Relaxed surfaces of CuPd (Pm-3m)

Miller indices refer to the conventional cell with roughly a = 3.0 Å. A slab's termination, or an adsorbate's site, needn't be the most stable one. Unless it was free, the lattice is the bulk crystal's, which may come from another functional.

A (110) slab (4 Cu and 4 Pd atoms), relaxed in RPBE:
8
Lattice="3.0464 0 0 0 4.3082 0 0 0 20.7424" pbc="T T F"
Pd 1.523 0 7.166
Cu 0 2.154 7.179
Cu 0 0 9.283
Pd 1.523 2.154 9.307
Pd 1.523 0 11.435
Cu 0 2.154 11.46
Cu 0 0 13.564
Pd 1.523 2.154 13.576

A (110) slab with H added as an adsorbate (8 Cu, 1 H and 8 Pd atoms), relaxed in RPBE with the first 8 atoms held:
17
Lattice="3.0464 4.3082 0 -3.0464 4.3082 0 0 0 20.7424" pbc="T T F"
Cu 0 2.154 5.929
Pd -1.523 4.308 5.916
Pd 1.523 4.308 5.916
Cu 0 6.462 5.929
Cu 0 0 8.033
Cu 0 4.308 8.033
Pd -1.523 2.154 8.057
Pd 1.523 2.154 8.057
Cu 0 2.129 10.214
Pd -1.526 4.274 10.186
Pd 1.526 4.274 10.186
Cu 0 6.432 10.225
Cu 0 4.169 12.317
Cu 0 8.451 12.343
Pd -1.52 6.322 12.361
Pd 1.52 6.322 12.361
H 0 1.451 13.104

A (110) slab with H added as an adsorbate (8 Cu, 1 H and 8 Pd atoms), relaxed in RPBE with the first 8 atoms held:
17
Lattice="3.0464 4.3082 0 -3.0464 4.3082 0 0 0 20.7424" pbc="T T F"
Cu 0 2.154 5.929
Pd -1.523 4.308 5.916
Pd 1.523 4.308 5.916
Cu 0 6.462 5.929
Cu 0 0 8.033
Cu 0 4.308 8.033
Pd -1.523 2.154 8.057
Pd 1.523 2.154 8.057
Pd -1.523 4.308 10.137
Cu 0 2.154 10.23
Pd 1.523 4.308 10.206
Cu 0 6.462 10.23
Cu -2.815 4.308 12.341
Cu -0.231 4.308 12.341
Pd 1.523 2.348 12.375
Pd 1.523 6.268 12.375
H 1.523 4.308 12.776
